Relaxed crystal structures

YReBeB3 (Pbam), relaxed in r2SCAN:
{"group": "Pbam", "cell": {"a": 6.164, "b": 12.148, "c": 3.51}, "sites": [["Y", "4g", 0.1326, 0.1512, 0], ["Re", "4g", 0.1294, 0.4209, 0], ["Be", "4h", 0.2878, 0.3134, 0.5], ["B", "4h", 0.3669, 0.4728, 0.5], ["B", "4h", 0.3845, 0.0476, 0.5], ["B", "4h", 0.4746, 0.1843, 0.5]]}

Y2WMoB8 (Pmc21), relaxed in r2SCAN:
{"group": "Pmc2_1", "cell": {"a": 3.62, "b": 6.027, "c": 11.646}, "sites": [["Y", "2a", 0, 0.8769, 0.1494], ["Y", "2a", 0, 0.6226, 0.8504], ["Mo", "2a", 0, 0.6209, 0.5834], ["W", "2a", 0, 0.879, 0.4166], ["B", "2b", 0.5, 0.0364, 0.3138], ["B", "2b", 0.5, 0.4644, 0.6857], ["B", "2b", 0.5, 0.1163, 0.4683], ["B", "2b", 0.5, 0.3843, 0.5321], ["B", "2b", 0.5, 0.1365, 0.0474], ["B", "2b", 0.5, 0.3639, 0.9528], ["B", "2b", 0.5, 0.2265, 0.193], ["B", "2b", 0.5, 0.2745, 0.8067]]}

YWB4 (P6/mmm), relaxed in r2SCAN:
{"group": "P6/mmm", "cell": {"a": 3.12, "c": 7.143}, "sites": [["Y", "1a", 0, 0, 0], ["W", "1b", 0, 0, 0.5], ["B", "4h", "1/3", "2/3", 0.2751]]}

YWB4 (Pbam), relaxed in r2SCAN:
{"group": "Pbam", "cell": {"a": 6.026, "b": 23.332, "c": 3.62}, "sites": [["Y", "4g", 0.5053, 0.3002, 0], ["Y", "4g", 0.2508, 0.4497, 0], ["W", "4g", 0.0075, 0.3328, 0], ["W", "4g", 0.75, 0.417, 0], ["B", "4h", 0.1651, 0.282, 0.5], ["B", "4h", 0.5948, 0.4688, 0.5], ["B", "4h", 0.2444, 0.359, 0.5], ["B", "4h", 0.5126, 0.3917, 0.5], ["B", "4h", 0.7646, 0.3514, 0.5], ["B", "4h", 0.9921, 0.398, 0.5], ["B", "4h", 0.8543, 0.2784, 0.5], ["B", "4h", 0.9044, 0.4706, 0.5]]}
